Relaxed structures from a DFT study of Sn on Ge's site at the 90° Shockley partial in Ge (Fd-3m)

They can include metastable forms and reference structures, such as a clean host or a free molecule. Learned potentials proposed many of the starting structures, and made any amorphous part.

The defect in the dipole's cell (Ge575Sn, charge -2), relaxed in r2SCAN:
576
Lattice="19.6666 -19.7399 -0.006 21.9507 19.7399 -0.0039 0 0 16.0607" pbc="T T T"
Ge 17.191 -13.557 0.042
Ge 24.107 -13.557 0.036
Ge 19.502 -12.734 0.033
Ge 26.375 -12.69 0.026
Ge 12.456 -10.281 0.032
Ge 14.796 -9.447 -0.002
Ge 7.801 -6.942 0.05
Ge 10.132 -6.036 0.047
Ge 32.079 6.049 0.039
Ge 34.412 6.955 0.045
Ge 29.754 10.294 0.027
Ge 15.835 12.7 0.03
Ge 22.711 12.748 0.034
Ge 18.103 13.568 0.038
Ge 25.022 13.57 0.044
Ge 21.936 -16.854 0.091
Ge 17.3 -16.018 0.077
Ge 10.122 -3.515 0.061
Ge 33.178 -3.014 0.101
Ge 5.278 -2.867 0.102
Ge 36.949 2.879 0.085
Ge 9.034 3.021 0.11
Ge 32.088 3.528 0.057
Ge 4.538 3.73 0.093
Ge 18.006 16.021 0.091
Ge 24.922 16.03 0.085
Ge 20.276 16.865 0.093
Ge 4.932 -0.406 0.237
Ge 39.632 -0.412 0.167
Ge 2.582 0.425 0.175
Ge 37.28 0.416 0.225
Ge 32.717 -0.632 0.505
Ge 9.491 0.642 0.51
Ge 30.352 -0.688 1.514
Ge 11.848 0.657 1.524
Ge 16.45 -0.412 1.783
Ge 23.39 -0.404 1.841
Ge 18.807 0.415 1.845
Ge 25.748 0.42 1.781
Ge 28.421 3.678 1.813
Ge 29.777 -10.227 1.939
Ge 32.088 -7.092 1.935
Ge 25.228 -6.993 1.94
Ge 20.664 -6.161 1.945
Ge 27.527 -6.189 1.92
Ge 27.586 -3.752 1.88
Ge 20.773 -3.7 1.905
Ge 13.73 -3.627 1.904
Ge 29.904 -3.063 1.851
Ge 16.132 -2.861 1.898
Ge 23.105 -2.858 1.895
Ge 19.098 2.868 1.896
Ge 26.048 2.875 1.879
Ge 12.304 3.039 1.869
Ge 21.43 3.711 1.907
Ge 14.617 3.75 1.883
Ge 28.534 6.148 1.943
Ge 14.679 6.19 1.923
Ge 21.542 6.173 1.946
Ge 16.978 6.998 1.945
Ge 10.122 7.099 1.94
Ge 12.435 10.234 1.945
Ge 20.665 -13.561 2.047
Ge 16.003 -12.74 2.044
Ge 22.957 -12.731 2.038
Ge 15.976 -10.268 2.009
Ge 22.918 -10.277 1.993
Ge 18.304 -9.451 1.996
Ge 11.291 -9.418 2.04
Ge 25.209 -9.436 1.98
Ge 18.335 -6.986 1.955
Ge 11.304 -6.908 2.043
Ge 34.358 -6.242 2.037
Ge 13.664 -6.111 1.963
Ge 7.851 6.253 2.046
Ge 30.908 6.919 2.036
Ge 23.872 7 1.954
Ge 17 9.443 1.983
Ge 30.922 9.43 2.035
Ge 23.908 9.465 1.995
Ge 19.291 10.286 1.996
Ge 26.237 10.285 2.009
Ge 19.252 12.741 2.039
Ge 26.212 12.757 2.047
Ge 21.545 13.572 2.048
Ge 18.482 -16.848 2.096
Ge 20.772 -16.017 2.091
Ge 13.68 -13.58 2.061
Ge 6.587 -6.142 2.063
Ge 34.301 -3.812 2.098
Ge 6.511 -3.668 2.096
Ge 36.526 -2.886 2.102
Ge 8.828 -2.765 2.106
Ge 33.427 2.78 2.081
Ge 5.683 2.896 2.111
Ge 35.73 3.685 2.077
Ge 7.907 3.822 2.106
Ge 21.441 16.028 2.092
Ge 23.732 16.859 2.1
Ge 1.471 -0.416 2.177
Ge 40.744 0.428 2.169
Ge 36.169 -0.432 2.251
Ge 6.041 0.443 2.267
Ge 33.794 0.336 2.445
Ge 8.421 -0.321 2.453
Ge 12.931 -0.307 3.601
Ge 29.246 0.181 3.597
Ge 26.847 -0.444 3.768
Ge 15.329 0.422 3.768
Ge 28.632 -9.443 3.949
Ge 28.633 -7.024 3.933
Ge 30.949 -6.318 3.931
Ge 24.111 -6.155 3.944
Ge 30.955 -3.917 3.898
Ge 17.283 -3.695 3.912
Ge 24.209 -3.7 3.906
Ge 19.642 -2.871 3.91
Ge 26.523 -2.882 3.883
Ge 12.562 -2.758 3.904
Ge 19.926 -0.416 3.857
Ge 22.275 0.428 3.857
Sn 29.678 2.76 3.912
Ge 15.669 2.868 3.883
Ge 22.565 2.883 3.91
Ge 17.985 3.697 3.907
Ge 24.925 3.711 3.911
Ge 11.254 3.925 3.9
Ge 18.091 6.156 3.947
Ge 11.262 6.327 3.936
Ge 13.577 7.032 3.935
Ge 19.5 -12.736 4.049
Ge 26.375 -12.689 4.042
Ge 12.466 -10.267 4.047
Ge 19.464 -10.275 4.009
Ge 26.342 -10.256 3.993
Ge 14.803 -9.438 4.013
Ge 21.774 -9.448 3.996
Ge 14.829 -6.957 3.974
Ge 21.802 -6.99 3.957
Ge 17.181 -6.16 3.958
Ge 25.028 6.177 3.957
Ge 20.402 6.996 3.958
Ge 27.382 6.975 3.974
Ge 13.58 9.45 3.953
Ge 20.434 9.456 3.998
Ge 27.414 9.459 4.012
Ge 15.869 10.266 3.996
Ge 22.745 10.286 4.008
Ge 29.755 10.292 4.043
Ge 15.835 12.7 4.045
Ge 22.711 12.747 4.049
Ge 21.936 -16.854 4.106
Ge 17.293 -16.019 4.097
Ge 17.189 -13.558 4.059
Ge 24.107 -13.557 4.052
Ge 7.8 -6.943 4.065
Ge 10.132 -6.037 4.063
Ge 10.121 -3.516 4.077
Ge 33.174 -3.002 4.116
Ge 5.278 -2.867 4.117
Ge 36.938 2.879 4.11
Ge 9.034 3.021 4.125
Ge 32.231 3.567 4.083
Ge 4.538 3.73 4.109
Ge 32.106 6.072 4.058
Ge 34.428 6.976 4.061
Ge 18.103 13.568 4.053
Ge 25.022 13.571 4.059
Ge 18.007 16.021 4.106
Ge 24.922 16.03 4.1
Ge 20.277 16.866 4.108
Ge 39.632 -0.411 4.181
Ge 2.583 0.424 4.19
Ge 37.28 0.417 4.24
Ge 4.933 -0.406 4.253
Ge 32.71 -0.617 4.52
Ge 9.491 0.641 4.525
Ge 11.848 0.657 5.539
Ge 30.353 -0.677 5.563
Ge 16.451 -0.412 5.798
Ge 25.753 0.419 5.802
Ge 27.528 -6.186 5.938
Ge 20.774 -3.699 5.922
Ge 27.592 -3.748 5.898
Ge 13.73 -3.626 5.92
Ge 29.909 -3.054 5.897
Ge 16.132 -2.861 5.913
Ge 23.105 -2.858 5.911
Ge 23.393 -0.404 5.859
Ge 18.807 0.415 5.86
Ge 19.098 2.868 5.911
Ge 26.05 2.875 5.929
Ge 12.304 3.039 5.883
Ge 21.43 3.711 5.922
Ge 14.617 3.75 5.898
Ge 14.679 6.19 5.938
Ge 15.976 -10.267 6.025
Ge 22.918 -10.276 6.009
Ge 29.777 -10.228 5.954
Ge 18.304 -9.451 6.012
Ge 25.209 -9.435 5.996
Ge 32.087 -7.091 5.95
Ge 18.336 -6.986 5.97
Ge 25.229 -6.991 5.957
Ge 20.665 -6.161 5.961
Ge 13.664 -6.111 5.978
Ge 28.422 3.686 6.019
Ge 21.542 6.173 5.961
Ge 28.534 6.155 5.999
Ge 16.978 6.998 5.96
Ge 23.872 7 5.971
Ge 10.122 7.098 5.955
Ge 17 9.443 5.998
Ge 23.908 9.465 6.011
Ge 12.434 10.235 5.959
Ge 19.291 10.286 6.011
Ge 26.237 10.284 6.024
Ge 18.483 -16.848 6.113
Ge 20.772 -16.017 6.107
Ge 13.682 -13.577 6.079
Ge 20.666 -13.561 6.063
Ge 16.005 -12.739 6.062
Ge 22.958 -12.73 6.053
Ge 11.291 -9.417 6.056
Ge 11.304 -6.908 6.059
Ge 34.357 -6.24 6.051
Ge 6.587 -6.143 6.077
Ge 34.299 -3.809 6.11
Ge 6.511 -3.668 6.111
Ge 36.526 -2.886 6.117
Ge 8.828 -2.765 6.121
Ge 33.43 2.783 6.138
Ge 5.683 2.896 6.126
Ge 35.732 3.689 6.119
Ge 7.908 3.822 6.12
Ge 7.851 6.253 6.061
Ge 30.909 6.922 6.055
Ge 30.922 9.432 6.051
Ge 19.252 12.741 6.054
Ge 26.212 12.757 6.061
Ge 21.545 13.572 6.063
Ge 21.441 16.028 6.107
Ge 23.732 16.859 6.115
Ge 1.471 -0.416 6.192
Ge 40.744 0.428 6.184
Ge 36.173 -0.432 6.267
Ge 6.041 0.443 6.283
Ge 8.422 -0.321 6.468
Ge 33.801 0.333 6.46
Ge 12.931 -0.306 7.616
Ge 29.261 0.315 7.626
Ge 26.87 -0.415 7.79
Ge 15.329 0.422 7.783
Ge 28.633 -7.027 7.949
Ge 30.96 -3.93 7.924
Ge 17.281 -3.697 7.927
Ge 24.22 -3.687 7.922
Ge 19.64 -2.873 7.926
Ge 26.539 -2.863 7.898
Ge 12.562 -2.758 7.919
Ge 19.925 -0.418 7.873
Ge 22.273 0.427 7.873
Ge 29.636 2.769 7.949
Ge 15.669 2.868 7.897
Ge 22.551 2.884 7.932
Ge 17.986 3.697 7.922
Ge 24.905 3.709 7.936
Ge 11.254 3.925 7.915
Ge 13.577 7.032 7.95
Ge 19.467 -10.273 8.025
Ge 26.342 -10.257 8.008
Ge 14.796 -9.447 8.029
Ge 21.777 -9.445 8.012
Ge 28.631 -9.445 7.964
Ge 14.825 -6.963 7.989
Ge 21.806 -6.985 7.973
Ge 30.95 -6.329 7.952
Ge 17.178 -6.163 7.973
Ge 24.116 -6.146 7.96
Ge 18.091 6.156 7.962
Ge 25.027 6.177 7.975
Ge 11.262 6.327 7.951
Ge 20.401 6.996 7.973
Ge 27.375 6.999 8.003
Ge 13.58 9.451 7.968
Ge 20.434 9.457 8.013
Ge 27.409 9.475 8.036
Ge 15.869 10.267 8.01
Ge 22.745 10.286 8.023
Ge 21.937 -16.854 8.122
Ge 17.3 -16.017 8.118
Ge 17.192 -13.556 8.075
Ge 24.107 -13.557 8.067
Ge 19.502 -12.734 8.066
Ge 26.375 -12.69 8.057
Ge 12.457 -10.281 8.063
Ge 7.801 -6.941 8.08
Ge 10.132 -6.036 8.078
Ge 10.122 -3.515 8.092
Ge 33.176 -3.008 8.133
Ge 5.278 -2.867 8.132
Ge 36.95 2.88 8.133
Ge 9.034 3.021 8.139
Ge 32.089 3.527 8.087
Ge 4.538 3.73 8.124
Ge 32.08 6.049 8.073
Ge 34.412 6.956 8.077
Ge 29.754 10.295 8.059
Ge 15.835 12.702 8.058
Ge 22.711 12.748 8.064
Ge 18.103 13.569 8.068
Ge 25.022 13.57 8.074
Ge 18.007 16.021 8.121
Ge 24.923 16.03 8.115
Ge 20.277 16.865 8.123
Ge 39.634 -0.412 8.197
Ge 2.583 0.424 8.205
Ge 4.933 -0.406 8.268
Ge 37.282 0.416 8.256
Ge 32.716 -0.624 8.531
Ge 9.491 0.641 8.54
Ge 30.354 -0.643 9.562
Ge 11.848 0.658 9.554
Ge 16.45 -0.412 9.813
Ge 25.751 0.422 9.817
Ge 20.775 -3.7 9.937
Ge 27.593 -3.744 9.913
Ge 13.729 -3.627 9.935
Ge 29.904 -3.029 9.898
Ge 16.131 -2.862 9.929
Ge 23.107 -2.858 9.926
Ge 23.392 -0.404 9.874
Ge 18.806 0.415 9.875
Ge 19.093 2.868 9.929
Ge 26.071 2.872 9.928
Ge 12.303 3.04 9.898
Ge 14.616 3.75 9.912
Ge 21.422 3.712 9.942
Ge 15.974 -10.271 10.04
Ge 22.92 -10.275 10.024
Ge 29.778 -10.228 9.969
Ge 18.302 -9.452 10.027
Ge 25.21 -9.433 10.011
Ge 32.09 -7.095 9.969
Ge 18.335 -6.987 9.986
Ge 25.23 -6.988 9.972
Ge 20.664 -6.161 9.976
Ge 27.53 -6.183 9.952
Ge 13.663 -6.112 9.993
Ge 28.475 3.639 9.953
Ge 28.544 6.126 9.994
Ge 14.679 6.188 9.952
Ge 21.54 6.174 9.978
Ge 16.977 6.998 9.974
Ge 23.87 7.001 9.987
Ge 10.123 7.098 9.97
Ge 17 9.443 10.012
Ge 23.906 9.467 10.027
Ge 12.436 10.231 9.976
Ge 19.29 10.286 10.025
Ge 26.233 10.293 10.045
Ge 18.487 -16.847 10.131
Ge 20.775 -16.017 10.124
Ge 13.675 -13.585 10.093
Ge 20.667 -13.56 10.079
Ge 16 -12.743 10.077
Ge 22.959 -12.729 10.069
Ge 11.289 -9.42 10.071
Ge 11.304 -6.909 10.074
Ge 34.359 -6.242 10.067
Ge 6.587 -6.141 10.093
Ge 34.302 -3.812 10.127
Ge 6.511 -3.667 10.127
Ge 36.527 -2.886 10.132
Ge 8.828 -2.764 10.136
Ge 33.386 2.773 10.129
Ge 5.685 2.896 10.141
Ge 35.703 3.681 10.12
Ge 7.909 3.822 10.135
Ge 7.852 6.253 10.076
Ge 30.906 6.922 10.069
Ge 30.921 9.432 10.066
Ge 19.252 12.741 10.069
Ge 26.21 12.763 10.08
Ge 21.545 13.573 10.077
Ge 21.441 16.029 10.123
Ge 23.731 16.86 10.129
Ge 1.472 -0.416 10.208
Ge 40.745 0.429 10.2
Ge 36.17 -0.431 10.281
Ge 6.041 0.443 10.298
Ge 8.421 -0.321 10.483
Ge 33.795 0.332 10.474
Ge 12.93 -0.307 11.632
Ge 29.269 0.313 11.643
Ge 26.874 -0.412 11.802
Ge 15.328 0.422 11.798
Ge 30.955 -3.914 11.928
Ge 17.281 -3.697 11.942
Ge 24.222 -3.686 11.937
Ge 19.64 -2.872 11.941
Ge 26.54 -2.861 11.913
Ge 12.561 -2.758 11.934
Ge 19.924 -0.417 11.887
Ge 22.273 0.428 11.887
Ge 29.642 2.766 11.936
Ge 15.665 2.868 11.913
Ge 22.561 2.884 11.941
Ge 17.979 3.698 11.937
Ge 24.921 3.708 11.94
Ge 11.255 3.925 11.931
Ge 19.466 -10.273 12.039
Ge 26.343 -10.255 12.023
Ge 14.795 -9.448 12.044
Ge 21.776 -9.445 12.027
Ge 28.632 -9.443 11.979
Ge 14.825 -6.964 12.004
Ge 21.807 -6.984 11.988
Ge 28.634 -7.024 11.963
Ge 30.948 -6.317 11.962
Ge 17.178 -6.164 11.988
Ge 24.117 -6.146 11.975
Ge 18.089 6.157 11.977
Ge 25.028 6.176 11.988
Ge 11.262 6.327 11.966
Ge 13.578 7.028 11.965
Ge 20.399 6.998 11.988
Ge 27.382 6.978 12.005
Ge 13.582 9.445 11.983
Ge 20.432 9.458 12.028
Ge 27.413 9.462 12.043
Ge 15.87 10.265 12.026
Ge 22.743 10.288 12.038
Ge 21.941 -16.854 12.137
Ge 17.289 -16.02 12.128
Ge 17.19 -13.558 12.089
Ge 24.108 -13.557 12.082
Ge 19.501 -12.735 12.08
Ge 26.376 -12.689 12.072
Ge 12.456 -10.282 12.077
Ge 7.8 -6.942 12.095
Ge 10.131 -6.037 12.093
Ge 10.121 -3.516 12.107
Ge 33.177 -3.008 12.147
Ge 5.278 -2.867 12.147
Ge 36.932 2.878 12.14
Ge 32.089 3.523 12.101
Ge 4.542 3.731 12.139
Ge 32.078 6.046 12.086
Ge 34.41 6.953 12.091
Ge 29.754 10.294 12.073
Ge 15.836 12.699 12.074
Ge 22.71 12.749 12.079
Ge 18.104 13.568 12.083
Ge 25.019 13.577 12.089
Ge 18.007 16.021 12.136
Ge 24.921 16.034 12.13
Ge 20.277 16.866 12.138
Ge 39.632 -0.411 12.212
Ge 2.583 0.424 12.221
Ge 9.034 3.021 12.155
Ge 4.933 -0.406 12.283
Ge 37.278 0.416 12.271
Ge 32.717 -0.625 12.548
Ge 9.491 0.641 12.556
Ge 30.356 -0.644 13.582
Ge 11.848 0.658 13.57
Ge 16.449 -0.412 13.828
Ge 25.751 0.422 13.829
Ge 27.593 -3.744 13.927
Ge 13.729 -3.627 13.95
Ge 29.905 -3.031 13.913
Ge 16.131 -2.861 13.944
Ge 23.106 -2.857 13.941
Ge 23.392 -0.404 13.888
Ge 18.805 0.415 13.889
Ge 19.093 2.868 13.939
Ge 26.071 2.872 13.94
Ge 12.303 3.04 13.915
Ge 28.475 3.639 13.935
Ge 14.615 3.75 13.93
Ge 21.422 3.712 13.948
Ge 22.92 -10.275 14.039
Ge 29.778 -10.228 13.984
Ge 18.302 -9.453 14.042
Ge 25.21 -9.433 14.026
Ge 32.091 -7.098 13.975
Ge 18.335 -6.988 14
Ge 25.231 -6.988 13.987
Ge 20.664 -6.161 13.991
Ge 27.53 -6.183 13.966
Ge 13.663 -6.112 14.008
Ge 20.774 -3.7 13.951
Ge 28.544 6.127 14.007
Ge 14.678 6.189 13.969
Ge 21.54 6.174 13.99
Ge 16.977 6.998 13.991
Ge 23.87 7.002 13.999
Ge 10.123 7.098 13.985
Ge 17 9.443 14.029
Ge 23.906 9.467 14.04
Ge 12.436 10.23 13.986
Ge 19.29 10.287 14.042
Ge 26.233 10.293 14.049
Ge 18.486 -16.848 14.139
Ge 20.775 -16.017 14.134
Ge 13.675 -13.585 14.107
Ge 20.667 -13.56 14.092
Ge 16 -12.743 14.091
Ge 22.959 -12.729 14.083
Ge 15.973 -10.271 14.055
Ge 11.289 -9.42 14.086
Ge 11.304 -6.909 14.089
Ge 34.359 -6.244 14.081
Ge 6.587 -6.141 14.108
Ge 34.302 -3.814 14.141
Ge 6.511 -3.667 14.142
Ge 36.527 -2.886 14.147
Ge 33.385 2.772 14.146
Ge 35.702 3.68 14.136
Ge 7.852 6.253 14.091
Ge 30.905 6.922 14.082
Ge 30.921 9.432 14.081
Ge 19.252 12.742 14.085
Ge 26.21 12.763 14.089
Ge 21.544 13.573 14.093
Ge 21.441 16.029 14.138
Ge 23.731 16.86 14.146
Ge 8.828 -2.764 14.151
Ge 1.471 -0.416 14.223
Ge 40.744 0.429 14.215
Ge 5.684 2.896 14.157
Ge 7.908 3.822 14.151
Ge 36.169 -0.432 14.297
Ge 6.041 0.443 14.313
Ge 8.421 -0.321 14.499
Ge 33.792 0.331 14.492
Ge 12.93 -0.306 15.647
Ge 29.265 0.313 15.658
Ge 26.871 -0.414 15.816
Ge 15.329 0.422 15.814
Ge 30.962 -3.935 15.932
Ge 26.537 -2.863 15.927
Ge 12.562 -2.758 15.95
Ge 19.923 -0.417 15.902
Ge 22.272 0.428 15.9
Ge 29.637 2.771 15.924
Ge 15.669 2.868 15.929
Ge 22.551 2.884 15.949
Ge 24.905 3.71 15.945
Ge 11.254 3.926 15.947
Ge 26.342 -10.257 16.038
Ge 21.777 -9.445 16.042
Ge 28.631 -9.445 15.993
Ge 14.825 -6.963 16.019
Ge 21.806 -6.985 16.003
Ge 28.634 -7.027 15.977
Ge 30.952 -6.333 15.97
Ge 17.178 -6.164 16.003
Ge 24.116 -6.146 15.99
Ge 17.28 -3.697 15.957
Ge 24.219 -3.687 15.951
Ge 19.64 -2.873 15.955
Ge 17.985 3.698 15.953
Ge 18.091 6.156 15.993
Ge 25.026 6.178 16
Ge 11.262 6.328 15.982
Ge 13.577 7.032 15.981
Ge 20.401 6.997 16.003
Ge 27.376 6.998 16.008
Ge 13.58 9.451 15.999
Ge 20.434 9.457 16.044
Ge 15.869 10.266 16.042
Ge 19.466 -10.273 16.054
Ge 27.41 9.475 16.05
Ge 22.745 10.287 16.053
